Relaxed crystal structures

Al2HfO5 (Cmcm), relaxed in r2SCAN0:
{"group": "Cmcm", "cell": {"a": 3.62, "b": 9.456, "c": 10.169}, "sites": [["Al", "8f", 0, 0.1367, 0.0471], ["Hf", "4c", 0, 0.8115, 0.25], ["O", "4c", 0, 0.2222, 0.25], ["O", "8f", 0, 0.0403, 0.6125], ["O", "8f", 0, 0.31, 0.5618]]}

Al16Hf7SiO40 (Pmm2), relaxed in r2SCAN0:
{"group": "Pmm2", "cell": {"a": 10.23, "b": 7.103, "c": 9.464}, "sites": [["Si", "1a", 0, 0, 0.8481], ["Hf", "1b", 0, 0.5, 0.8155], ["Hf", "1c", 0.5, 0, 0.18], ["Hf", "1d", 0.5, 0.5, 0.1894], ["Hf", "2g", 0, 0.2483, 0.315], ["Hf", "2h", 0.5, 0.2526, 0.6867], ["Al", "2e", 0.1989, 0, 0.1325], ["Al", "2f", 0.2029, 0.5, 0.1384], ["Al", "2e", 0.2933, 0, 0.8564], ["Al", "2f", 0.2967, 0.5, 0.8691], ["Al", "4i", 0.2056, 0.2456, 0.6376], ["Al", "4i", 0.2962, 0.2486, 0.3645], ["O", "1a", 0, 0, 0.2162], ["O", "1b", 0, 0.5, 0.2253], ["O", "1c", 0.5, 0, 0.7774], ["O", "1d", 0.5, 0.5, 0.7829], ["O", "2g", 0, 0.2072, 0.764], ["O", "2h", 0.5, 0.2472, 0.2768], ["O", "2e", 0.356, 0, 0.0357], ["O", "2f", 0.3624, 0.5, 0.0434], ["O", "2e", 0.1296, 0, 0.9511], ["O", "2f", 0.138, 0.5, 0.9625], ["O", "4i", 0.3631, 0.2605, 0.5395], ["O", "4i", 0.1373, 0.245, 0.4617], ["O", "2e", 0.3139, 0, 0.3085], ["O", "2f", 0.3105, 0.5, 0.3095], ["O", "2e", 0.2072, 0, 0.6836], ["O", "2f", 0.1709, 0.5, 0.6864], ["O", "4i", 0.3115, 0.257, 0.8095], ["O", "4i", 0.1858, 0.2485, 0.19]]}

Al16Hf7GeO40 (Pmm2), relaxed in r2SCAN0:
{"group": "Pmm2", "cell": {"a": 10.197, "b": 7.155, "c": 9.452}, "sites": [["Ge", "1a", 0, 0, 0.8356], ["Hf", "1b", 0, 0.5, 0.8143], ["Hf", "1c", 0.5, 0, 0.1831], ["Hf", "1d", 0.5, 0.5, 0.189], ["Hf", "2g", 0, 0.2488, 0.3137], ["Hf", "2h", 0.5, 0.2519, 0.6873], ["Al", "2e", 0.2, 0, 0.1341], ["Al", "2f", 0.2029, 0.5, 0.1381], ["Al", "2e", 0.2955, 0, 0.8579], ["Al", "2f", 0.2965, 0.5, 0.8666], ["Al", "4i", 0.2037, 0.2457, 0.6381], ["Al", "4i", 0.2964, 0.249, 0.3644], ["O", "1a", 0, 0, 0.2173], ["O", "1b", 0, 0.5, 0.2245], ["O", "1c", 0.5, 0, 0.7777], ["O", "1d", 0.5, 0.5, 0.7808], ["O", "2g", 0, 0.2214, 0.7486], ["O", "2h", 0.5, 0.2483, 0.2773], ["O", "2e", 0.3581, 0, 0.0373], ["O", "2f", 0.3623, 0.5, 0.0422], ["O", "2e", 0.1343, 0, 0.9526], ["O", "2f", 0.1374, 0.5, 0.9619], ["O", "4i", 0.3625, 0.2562, 0.5401], ["O", "4i", 0.1369, 0.2466, 0.4614], ["O", "2e", 0.3129, 0, 0.3091], ["O", "2f", 0.3107, 0.5, 0.31], ["O", "2e", 0.2, 0, 0.687], ["O", "2f", 0.1761, 0.5, 0.688], ["O", "4i", 0.3118, 0.255, 0.8098], ["O", "4i", 0.1866, 0.249, 0.1899]]}

MgAl15Hf7AsO40 (Pm), relaxed in r2SCAN0:
{"group": "Pm", "cell": {"a": 10.361, "b": 7.128, "c": 9.514, "beta": 89.47}, "sites": [["As", "1a", 0.0304, 0, 0.8404], ["Mg", "1a", 0.3144, 0, 0.8589], ["Hf", "1b", -0.0056, 0.5, 0.8209], ["Hf", "1a", 0.5203, 0, 0.1788], ["Hf", "1b", 0.4974, 0.5, 0.1903], ["Hf", "2c", -0.0004, 0.2491, 0.3185], ["Hf", "2c", 0.499, 0.2526, 0.683], ["Al", "1a", 0.2259, 0, 0.1394], ["Al", "1a", 0.8167, 0, 0.1377], ["Al", "1b", 0.1978, 0.5, 0.1482], ["Al", "1b", 0.7827, 0.5, 0.1313], ["Al", "1a", 0.729, 0, 0.8556], ["Al", "1b", 0.2871, 0.5, 0.8801], ["Al", "1b", 0.6967, 0.5, 0.8591], ["Al", "2c", 0.2017, 0.2527, 0.6418], ["Al", "2c", 0.788, 0.2454, 0.6321], ["Al", "2c", 0.2902, 0.2433, 0.3697], ["Al", "2c", 0.7034, 0.2519, 0.3592], ["O", "1a", -0.0177, 0, 0.2258], ["O", "1b", 0.0308, 0.5, 0.2356], ["O", "1a", 0.4926, 0, 0.766], ["O", "1b", 0.5302, 0.5, 0.7726], ["O", "2c", 1.009, 0.218, 0.767], ["O", "2c", 0.5208, 0.2473, 0.2729], ["O", "1a", 0.3762, 0, 0.0477], ["O", "1a", 0.6652, 0, 0.0351], ["O", "1b", 0.3558, 0.5, 0.0492], ["O", "1b", 0.6293, 0.5, 0.0376], ["O", "1a", 0.1417, 0, 0.9678], ["O", "1a", 0.889, 0, 0.9459], ["O", "1b", 0.132, 0.5, 0.9684], ["O", "1b", 0.8528, 0.5, 0.9596], ["O", "2c", 0.3584, 0.255, 0.5408], ["O", "2c", 0.6353, 0.2528, 0.5353], ["O", "2c", 0.1349, 0.2338, 0.4657], ["O", "2c", 0.8603, 0.2589, 0.4598], ["O", "1a", 0.3272, 0, 0.3144], ["O", "1a", 0.7027, 0, 0.3061], ["O", "1b", 0.3131, 0.5, 0.314], ["O", "1b", 0.6875, 0.5, 0.3061], ["O", "1a", 0.1791, 0, 0.701], ["O", "1a", 0.8085, 0, 0.6771], ["O", "1b", 0.1534, 0.5, 0.6786], ["O", "1b", 0.8245, 0.5, 0.6886], ["O", "2c", 0.3141, 0.2798, 0.8001], ["O", "2c", 0.6924, 0.2449, 0.8056], ["O", "2c", 0.1912, 0.2382, 0.1976], ["O", "2c", 0.8213, 0.2609, 0.1872]]}

MgAl15Hf7O36(PO4) (Pm), relaxed in r2SCAN0:
{"group": "Pm", "cell": {"a": 10.436, "b": 7.033, "c": 9.573, "beta": 90.31}, "sites": [["P", "1a", 0.0089, 0, 0.8743], ["Mg", "1a", 0.3095, 0, 0.8526], ["Hf", "1b", -0.0037, 0.5, 0.8222], ["Hf", "1a", 0.5149, 0, 0.1748], ["Hf", "1b", 0.4979, 0.5, 0.1874], ["Hf", "2c", -0.0008, 0.2501, 0.3213], ["Hf", "2c", 0.5014, 0.2537, 0.681], ["Al", "1a", 0.2218, 0, 0.1372], ["Al", "1a", 0.8097, 0, 0.1434], ["Al", "1b", 0.1973, 0.5, 0.1464], ["Al", "1b", 0.7838, 0.5, 0.1314], ["Al", "1a", 0.718, 0, 0.8546], ["Al", "1b", 0.2869, 0.5, 0.8789], ["Al", "1b", 0.6969, 0.5, 0.8639], ["Al", "2c", 0.2126, 0.2471, 0.6361], ["Al", "2c", 0.7886, 0.2458, 0.6322], ["Al", "2c", 0.2916, 0.2461, 0.3669], ["Al", "2c", 0.7033, 0.2522, 0.361], ["O", "1a", -0.0199, 0, 0.2286], ["O", "1b", 0.0276, 0.5, 0.2322], ["O", "1a", 0.5041, 0, 0.7701], ["O", "1b", 0.533, 0.5, 0.773], ["O", "2c", 1.0077, 0.1911, 0.7936], ["O", "2c", 0.519, 0.2464, 0.272], ["O", "1a", 0.3684, 0, 0.0442], ["O", "1a", 0.6593, 0, 0.035], ["O", "1b", 0.356, 0.5, 0.0477], ["O", "1b", 0.6307, 0.5, 0.0386], ["O", "1a", 0.1271, 0, 0.9695], ["O", "1a", 0.8819, 0, 0.9589], ["O", "1b", 0.1343, 0.5, 0.9678], ["O", "1b", 0.8544, 0.5, 0.9604], ["O", "2c", 0.3648, 0.2667, 0.5355], ["O", "2c", 0.6373, 0.256, 0.5356], ["O", "2c", 0.139, 0.2421, 0.4628], ["O", "2c", 0.861, 0.2554, 0.461], ["O", "1a", 0.3271, 0, 0.3122], ["O", "1a", 0.6994, 0, 0.3061], ["O", "1b", 0.3141, 0.5, 0.3082], ["O", "1b", 0.6869, 0.5, 0.3062], ["O", "1a", 0.2086, 0, 0.6773], ["O", "1a", 0.8026, 0, 0.6804], ["O", "1b", 0.1506, 0.5, 0.6831], ["O", "1b", 0.8349, 0.5, 0.686], ["O", "2c", 0.3198, 0.2819, 0.7969], ["O", "2c", 0.6956, 0.2502, 0.8059], ["O", "2c", 0.1882, 0.2383, 0.1961], ["O", "2c", 0.8194, 0.2603, 0.1894]]}

Al16Hf6GeSiO40 (Pmm2), relaxed in r2SCAN0:
{"group": "Pmm2", "cell": {"a": 9.997, "b": 7.138, "c": 9.443}, "sites": [["Ge", "1a", 0, 0, 0.8176], ["Si", "1b", 0, 0.5, 0.8426], ["Hf", "1c", 0.5, 0, 0.1899], ["Hf", "1d", 0.5, 0.5, 0.1841], ["Hf", "2g", 0, 0.2523, 0.3095], ["Hf", "2h", 0.5, 0.2452, 0.6876], ["Al", "2e", 0.1943, 0, 0.134], ["Al", "2f", 0.1969, 0.5, 0.1301], ["Al", "2e", 0.2951, 0, 0.8688], ["Al", "2f", 0.2951, 0.5, 0.8547], ["Al", "4i", 0.1913, 0.2545, 0.6416], ["Al", "4i", 0.2974, 0.2496, 0.3663], ["O", "1a", 0, 0, 0.2173], ["O", "1b", 0, 0.5, 0.2113], ["O", "1c", 0.5, 0, 0.7869], ["O", "1d", 0.5, 0.5, 0.7776], ["O", "2g", 0, 0.2899, 0.7581], ["O", "2h", 0.5, 0.251, 0.2798], ["O", "2e", 0.3581, 0, 0.0433], ["O", "2f", 0.3578, 0.5, 0.035], ["O", "2e", 0.1293, 0, 0.9515], ["O", "2f", 0.1295, 0.5, 0.9485], ["O", "4i", 0.3593, 0.2324, 0.5432], ["O", "4i", 0.1346, 0.2566, 0.4602], ["O", "2e", 0.308, 0, 0.3093], ["O", "2f", 0.313, 0.5, 0.3103], ["O", "2e", 0.1451, 0, 0.6891], ["O", "2f", 0.2043, 0.5, 0.6832], ["O", "4i", 0.3064, 0.2402, 0.8088], ["O", "4i", 0.1861, 0.2515, 0.186]]}

NiAl16Hf7O40 (P1), relaxed in r2SCAN0:
{"group": "P1", "cell": {"a": 10.407, "b": 7.145, "c": 9.443, "alpha": 90.09, "beta": 90.05, "gamma": 89.84}, "sites": [["Ni", "1a", -0.0098, 0.0031, 0.8162], ["Hf", "1a", 0.9921, 0.5051, 0.8176], ["Hf", "1a", 0.5118, 0.0049, 0.1792], ["Hf", "1a", 0.4913, 0.5043, 0.1822], ["Hf", "1a", 0.0106, 0.2474, 0.3174], ["Hf", "1a", 0.9904, 0.7481, 0.3181], ["Hf", "1a", 0.5121, 0.2489, 0.6805], ["Hf", "1a", 0.4913, 0.7465, 0.682], ["Al", "1a", 0.2257, -0.0034, 0.1388], ["Al", "1a", 0.8091, 0.0056, 0.1407], ["Al", "1a", 0.1943, 0.5058, 0.1436], ["Al", "1a", 0.7786, 0.4975, 0.1306], ["Al", "1a", 0.3118, 0.0074, 0.8489], ["Al", "1a", 0.7236, -0.0033, 0.8646], ["Al", "1a", 0.2777, 0.4998, 0.8694], ["Al", "1a", 0.6959, 0.5034, 0.8563], ["Al", "1a", 0.2199, 0.2539, 0.6336], ["Al", "1a", 0.19, 0.7593, 0.6492], ["Al", "1a", 0.8121, 0.243, 0.6458], ["Al", "1a", 0.7793, 0.7528, 0.6314], ["Al", "1a", 0.3077, 0.2487, 0.3586], ["Al", "1a", 0.2779, 0.7533, 0.3729], ["Al", "1a", 0.7245, 0.2545, 0.3692], ["Al", "1a", 0.6943, 0.7475, 0.3558], ["O", "1a", 0.9744, -0.0013, 0.2312], ["O", "1a", 0.0289, 0.4994, 0.2341], ["O", "1a", 0.478, 0, 0.7671], ["O", "1a", 0.5281, 0.4987, 0.7671], ["O", "1a", 0.9754, 0.2421, 0.7418], ["O", "1a", 0.0312, 0.7667, 0.748], ["O", "1a", 0.4723, 0.2519, 0.2662], ["O", "1a", 0.5278, 0.7545, 0.2653], ["O", "1a", 0.3695, -0.006, 0.033], ["O", "1a", 0.6523, 0.011, 0.0383], ["O", "1a", 0.3505, 0.5132, 0.0417], ["O", "1a", 0.6268, 0.4898, 0.0347], ["O", "1a", 0.1413, 0.012, 0.9575], ["O", "1a", 0.8745, -0.0094, 0.9592], ["O", "1a", 0.1275, 0.4889, 0.9669], ["O", "1a", 0.8505, 0.5109, 0.9594], ["O", "1a", 0.3739, 0.2658, 0.5362], ["O", "1a", 0.3495, 0.7384, 0.5432], ["O", "1a", 0.653, 0.2408, 0.5407], ["O", "1a", 0.6271, 0.7597, 0.5342], ["O", "1a", 0.1517, 0.2419, 0.4584], ["O", "1a", 0.1256, 0.7646, 0.4666], ["O", "1a", 0.8761, 0.2599, 0.4656], ["O", "1a", 0.8498, 0.7396, 0.4584], ["O", "1a", 0.3235, -0.0146, 0.3094], ["O", "1a", 0.6935, 0.0152, 0.3055], ["O", "1a", 0.3063, 0.5144, 0.3076], ["O", "1a", 0.6778, 0.4867, 0.308], ["O", "1a", 0.2045, 0.0143, 0.6902], ["O", "1a", 0.8217, -0.0143, 0.69], ["O", "1a", 0.1749, 0.4904, 0.6929], ["O", "1a", 0.812, 0.5126, 0.6916], ["O", "1a", 0.3233, 0.2671, 0.8111], ["O", "1a", 0.3086, 0.7404, 0.8115], ["O", "1a", 0.695, 0.2394, 0.8072], ["O", "1a", 0.6786, 0.762, 0.8076], ["O", "1a", 0.1934, 0.2362, 0.19], ["O", "1a", 0.1765, 0.7661, 0.189], ["O", "1a", 0.8247, 0.2651, 0.1911], ["O", "1a", 0.8076, 0.7386, 0.1916]]}

Al16Hf7PO39N (P1), relaxed in r2SCAN0:
{"group": "P1", "cell": {"a": 10.313, "b": 7.083, "c": 9.479, "alpha": 90.07, "beta": 90.15, "gamma": 89.62}, "sites": [["P", "1a", -0.0199, -0.0031, 0.8255], ["Hf", "1a", 0.9951, 0.5, 0.8209], ["Hf", "1a", 0.4986, 0.0025, 0.1734], ["Hf", "1a", 0.4923, 0.504, 0.1846], ["Hf", "1a", 0.009, 0.2488, 0.3167], ["Hf", "1a", 0.9925, 0.7501, 0.3175], ["Hf", "1a", 0.5062, 0.2487, 0.6824], ["Hf", "1a", 0.4924, 0.7485, 0.6827], ["Al", "1a", 0.1915, -0.0003, 0.1089], ["Al", "1a", 0.8061, 0.0042, 0.1437], ["Al", "1a", 0.1952, 0.5069, 0.1448], ["Al", "1a", 0.7803, 0.4986, 0.132], ["Al", "1a", 0.2961, 0.0071, 0.8459], ["Al", "1a", 0.7236, -0.005, 0.865], ["Al", "1a", 0.28, 0.5029, 0.8728], ["Al", "1a", 0.6947, 0.5008, 0.8591], ["Al", "1a", 0.2176, 0.2564, 0.6308], ["Al", "1a", 0.1955, 0.7589, 0.6443], ["Al", "1a", 0.8043, 0.2357, 0.6424], ["Al", "1a", 0.7874, 0.7551, 0.6334], ["Al", "1a", 0.3075, 0.241, 0.3575], ["Al", "1a", 0.2812, 0.7577, 0.3708], ["Al", "1a", 0.7197, 0.2521, 0.3695], ["Al", "1a", 0.6938, 0.7515, 0.3581], ["O", "1a", 0.9796, 0, 0.2227], ["O", "1a", 0.0267, 0.5009, 0.232], ["O", "1a", 0.4762, 0.0005, 0.7726], ["O", "1a", 0.5268, 0.499, 0.7702], ["O", "1a", 1.0032, 0.2141, 0.7784], ["O", "1a", 0.0312, 0.7892, 0.7715], ["O", "1a", 0.477, 0.2501, 0.2659], ["O", "1a", 0.5276, 0.756, 0.265], ["O", "1a", 0.3519, -0.0026, 0.0297], ["O", "1a", 0.6536, 0.007, 0.0382], ["O", "1a", 0.3529, 0.512, 0.0421], ["O", "1a", 0.6277, 0.4907, 0.0366], ["O", "1a", 0.1213, 0.0083, 0.9329], ["O", "1a", 0.8842, -0.013, 0.9585], ["O", "1a", 0.1291, 0.4982, 0.9689], ["O", "1a", 0.852, 0.5077, 0.9604], ["O", "1a", 0.3728, 0.2752, 0.5345], ["O", "1a", 0.3534, 0.7261, 0.541], ["O", "1a", 0.6495, 0.2344, 0.542], ["O", "1a", 0.6318, 0.7663, 0.538], ["O", "1a", 0.1493, 0.2433, 0.4571], ["O", "1a", 0.1269, 0.7667, 0.4663], ["O", "1a", 0.8742, 0.2576, 0.4663], ["O", "1a", 0.8524, 0.7374, 0.458], ["O", "1a", 0.3331, -0.0131, 0.3187], ["O", "1a", 0.6932, 0.0133, 0.3055], ["O", "1a", 0.3057, 0.5132, 0.3051], ["O", "1a", 0.6787, 0.4887, 0.3105], ["O", "1a", 0.2151, 0.0105, 0.6751], ["N", "1a", 0.8488, -0.0126, 0.7064], ["O", "1a", 0.1616, 0.4973, 0.6866], ["O", "1a", 0.8218, 0.5031, 0.6916], ["O", "1a", 0.3169, 0.2727, 0.8052], ["O", "1a", 0.3082, 0.7363, 0.807], ["O", "1a", 0.6926, 0.2399, 0.8083], ["O", "1a", 0.6814, 0.7577, 0.8078], ["O", "1a", 0.1894, 0.2332, 0.1889], ["O", "1a", 0.1769, 0.7709, 0.19], ["O", "1a", 0.8234, 0.2633, 0.1908], ["O", "1a", 0.8092, 0.7404, 0.1913]]}

BeAl15Hf7AsO40 (P1), relaxed in r2SCAN0:
{"group": "P1", "cell": {"a": 10.321, "b": 7.113, "c": 9.433, "alpha": 89.97, "beta": 90.73, "gamma": 89.59}, "sites": [["As", "1a", -0.0144, -0.0038, 0.827], ["Hf", "1a", 0.9925, 0.5019, 0.8211], ["Hf", "1a", 0.5031, 0.0025, 0.1735], ["Hf", "1a", 0.4921, 0.5031, 0.1839], ["Hf", "1a", 0.0083, 0.2472, 0.3178], ["Hf", "1a", 0.989, 0.7485, 0.3178], ["Hf", "1a", 0.5151, 0.2437, 0.6882], ["Hf", "1a", 0.4943, 0.7506, 0.6853], ["Al", "1a", 0.2044, -0.0013, 0.1246], ["Al", "1a", 0.8032, 0.0039, 0.1401], ["Al", "1a", 0.1931, 0.5046, 0.1458], ["Al", "1a", 0.7796, 0.4978, 0.1337], ["Al", "1a", 0.2987, 0.0088, 0.8478], ["Be", "1a", 0.7112, -0.0045, 0.8847], ["Al", "1a", 0.2769, 0.5012, 0.8714], ["Al", "1a", 0.6986, 0.5146, 0.8587], ["Al", "1a", 0.2234, 0.2573, 0.6306], ["Al", "1a", 0.1959, 0.7584, 0.645], ["Al", "1a", 0.8076, 0.2296, 0.6481], ["Al", "1a", 0.782, 0.7569, 0.6342], ["Al", "1a", 0.3083, 0.2438, 0.3579], ["Al", "1a", 0.2789, 0.7556, 0.3701], ["Al", "1a", 0.7214, 0.2509, 0.3707], ["Al", "1a", 0.6926, 0.7501, 0.3576], ["O", "1a", 0.9762, -0.0011, 0.2244], ["O", "1a", 0.0226, 0.4993, 0.2331], ["O", "1a", 0.467, -0.001, 0.7713], ["O", "1a", 0.5374, 0.4997, 0.7687], ["O", "1a", 0.9833, 0.2265, 0.7646], ["O", "1a", 0.034, 0.7758, 0.7652], ["O", "1a", 0.4742, 0.2489, 0.2655], ["O", "1a", 0.5249, 0.7551, 0.266], ["O", "1a", 0.355, -0.0041, 0.0305], ["O", "1a", 0.6487, 0.0076, 0.0377], ["O", "1a", 0.3506, 0.5126, 0.0424], ["O", "1a", 0.6277, 0.4945, 0.0348], ["O", "1a", 0.1256, 0.0159, 0.941], ["O", "1a", 0.8685, -0.0183, 0.952], ["O", "1a", 0.1269, 0.4914, 0.9686], ["O", "1a", 0.8528, 0.5117, 0.963], ["O", "1a", 0.3774, 0.2662, 0.5362], ["O", "1a", 0.3526, 0.7357, 0.5417], ["O", "1a", 0.6525, 0.2301, 0.5422], ["O", "1a", 0.6287, 0.7687, 0.5361], ["O", "1a", 0.1519, 0.245, 0.4574], ["O", "1a", 0.1258, 0.7651, 0.4667], ["O", "1a", 0.876, 0.2578, 0.4694], ["O", "1a", 0.8501, 0.7335, 0.4597], ["O", "1a", 0.321, -0.0132, 0.3078], ["O", "1a", 0.6924, 0.0129, 0.3055], ["O", "1a", 0.3066, 0.5133, 0.3073], ["O", "1a", 0.6779, 0.4868, 0.3107], ["O", "1a", 0.2036, 0.0143, 0.6822], ["O", "1a", 0.8609, -0.0215, 0.6792], ["O", "1a", 0.1641, 0.493, 0.689], ["O", "1a", 0.8141, 0.5078, 0.6961], ["O", "1a", 0.3213, 0.2739, 0.8066], ["O", "1a", 0.3077, 0.7347, 0.8075], ["O", "1a", 0.6991, 0.2125, 0.8051], ["O", "1a", 0.6864, 0.7802, 0.8046], ["O", "1a", 0.1884, 0.2383, 0.1894], ["O", "1a", 0.1729, 0.7645, 0.1888], ["O", "1a", 0.8215, 0.2622, 0.1911], ["O", "1a", 0.8059, 0.74, 0.1919]]}

BeAl15Hf7VO40 (P1), relaxed in r2SCAN0:
{"group": "P1", "cell": {"a": 10.338, "b": 7.145, "c": 9.431, "alpha": 89.89, "beta": 90.45, "gamma": 89.79}, "sites": [["V", "1a", -0.0031, -0.003, 0.8287], ["Hf", "1a", 0.9907, 0.5017, 0.8202], ["Hf", "1a", 0.5082, 0.0035, 0.178], ["Hf", "1a", 0.4911, 0.5047, 0.1831], ["Hf", "1a", 0.0103, 0.2469, 0.3187], ["Hf", "1a", 0.99, 0.7475, 0.3174], ["Hf", "1a", 0.5174, 0.2465, 0.6875], ["Hf", "1a", 0.4925, 0.7505, 0.6821], ["Al", "1a", 0.215, -0.0011, 0.1273], ["Al", "1a", 0.8053, 0.0042, 0.1425], ["Al", "1a", 0.1937, 0.5048, 0.145], ["Al", "1a", 0.7788, 0.498, 0.1337], ["Al", "1a", 0.3024, 0.0087, 0.8499], ["Be", "1a", 0.6868, -0.0034, 0.8771], ["Al", "1a", 0.2757, 0.4998, 0.8702], ["Al", "1a", 0.6991, 0.5366, 0.8601], ["Al", "1a", 0.2248, 0.2559, 0.6316], ["Al", "1a", 0.1929, 0.7575, 0.6468], ["Al", "1a", 0.8104, 0.2168, 0.6492], ["Al", "1a", 0.7841, 0.7593, 0.632], ["Al", "1a", 0.3094, 0.2447, 0.358], ["Al", "1a", 0.278, 0.7555, 0.3698], ["Al", "1a", 0.7239, 0.2531, 0.371], ["Al", "1a", 0.6938, 0.7472, 0.3571], ["O", "1a", 0.9741, -0.0007, 0.2286], ["O", "1a", 0.0261, 0.4987, 0.2342], ["O", "1a", 0.4682, -0.0012, 0.7686], ["O", "1a", 0.5412, 0.5028, 0.7668], ["O", "1a", 0.9747, 0.232, 0.7613], ["O", "1a", 0.0359, 0.768, 0.7611], ["O", "1a", 0.4745, 0.2509, 0.2647], ["O", "1a", 0.5271, 0.7543, 0.2666], ["O", "1a", 0.3656, -0.0058, 0.0314], ["O", "1a", 0.6544, 0.0069, 0.0382], ["O", "1a", 0.3504, 0.5133, 0.0414], ["O", "1a", 0.6272, 0.4994, 0.0339], ["O", "1a", 0.1373, 0.016, 0.9467], ["O", "1a", 0.8917, -0.0216, 0.9566], ["O", "1a", 0.1263, 0.4891, 0.9685], ["O", "1a", 0.8516, 0.518, 0.9639], ["O", "1a", 0.3785, 0.2643, 0.5361], ["O", "1a", 0.3506, 0.7382, 0.5414], ["O", "1a", 0.6539, 0.2322, 0.5412], ["O", "1a", 0.6294, 0.7689, 0.5357], ["O", "1a", 0.1536, 0.2423, 0.4581], ["O", "1a", 0.1254, 0.765, 0.467], ["O", "1a", 0.8774, 0.2606, 0.4693], ["O", "1a", 0.8498, 0.7265, 0.457], ["O", "1a", 0.324, -0.0139, 0.3073], ["O", "1a", 0.6937, 0.0142, 0.3059], ["O", "1a", 0.3073, 0.5145, 0.3074], ["O", "1a", 0.6782, 0.4859, 0.3087], ["O", "1a", 0.1989, 0.0158, 0.6877], ["O", "1a", 0.8634, -0.0263, 0.6715], ["O", "1a", 0.1675, 0.4883, 0.6906], ["O", "1a", 0.8105, 0.5169, 0.7005], ["O", "1a", 0.3248, 0.273, 0.8076], ["O", "1a", 0.3076, 0.7349, 0.8074], ["O", "1a", 0.6962, 0.1961, 0.8012], ["O", "1a", 0.6834, 0.789, 0.8063], ["O", "1a", 0.1921, 0.2374, 0.1906], ["O", "1a", 0.1753, 0.7662, 0.1895], ["O", "1a", 0.8233, 0.2633, 0.1899], ["O", "1a", 0.8066, 0.7404, 0.1912]]}
